Computed properties of W4CoGaS8 (F-43m)

This crystal was derived from Cr4CoGaS8 (F-43m; itself a constructed crystal) by replacing Cr by W.

Method
Structure relaxed by PBEsol in the program VASP. Relaxed separately: the machine-learned potential MACE-MPA-0.

Computing times, on virtual CPUs of a shared Intel Xeon server
Method | k-points | One run
PBEsol (VASP) | 6×6×6 | not given
r2SCAN (VASP) | 6×6×6 | not given
HSE06 (VASP) | 3×3×3 | not given
MACE-MPA-0 | n/a | under 1 s on 1 CPU
PBEsol+DMFT (w2dynamics) | 6×6×6 | 6.9 min on 8 CPUs
One run is the wall time to compute the 14-atom cell from scratch, at fixed geometry with those k-points, plus any analysis of its bands, orbitals and charges, which differs between methods. DMFT's k-points and times are for primitive cells, which can have fewer atoms, and one run covers its bands and all the iterations of its loop.

The properties listed below are for a state with no moment on Co. The formation energy's elemental references include the S8 molecule. The density of states is a broadened average over interpolated bands, and can be 20% or more from the value at the Fermi level itself.

Structure
The crystal is cubic (F-43m). Its primitive cell in POSCAR format:
W4CoGaS8
1.0
0 4.9013 4.9013
4.9013 0 4.9013
4.9013 4.9013 0
S W Co Ga
8 4 1 1
Direct
0.6133 0.16 0.6133
0.6133 0.6133 0.16
0.6133 0.6133 0.6133
0.16 0.6133 0.6133
0.1192 0.6423 0.1192
0.1192 0.1192 0.6423
0.1192 0.1192 0.1192
0.6423 0.1192 0.1192
0.3535 0.9394 0.3535
0.3535 0.3535 0.9394
0.3535 0.3535 0.3535
0.9394 0.3535 0.3535
0 0 0
0.75 0.75 0.75

Stability
At 0 K, MACE-MPA-0 finds no imaginary vibration at the zone centre.

Properties
Method | Formation energy (eV/atom) | Volume per atom (Å³) | Bulk modulus (GPa) | Density of states within 0.4 eV of E_F (states/eV per atom)
PBEsol | −0.637 | 16.82 | n/a | 0.54
MACE-MPA-0 | −0.532 | 17.30 | 158 | n/a

It has no band gap in PBEsol, and the states at the Fermi level are mainly W d and Co d. Dynamical mean-field theory (PBEsol+DMFT in w2dynamics; U = 7.3 eV and J = 0.88 eV on Co d; a static U of 3 eV on S p) describes the paramagnet at 600 K. Such results depend on U and J, and some true Mott insulators stay metals. The paramagnet is a Fermi liquid. It has a mass enhancement of 1.3 and no large unscreened d moment.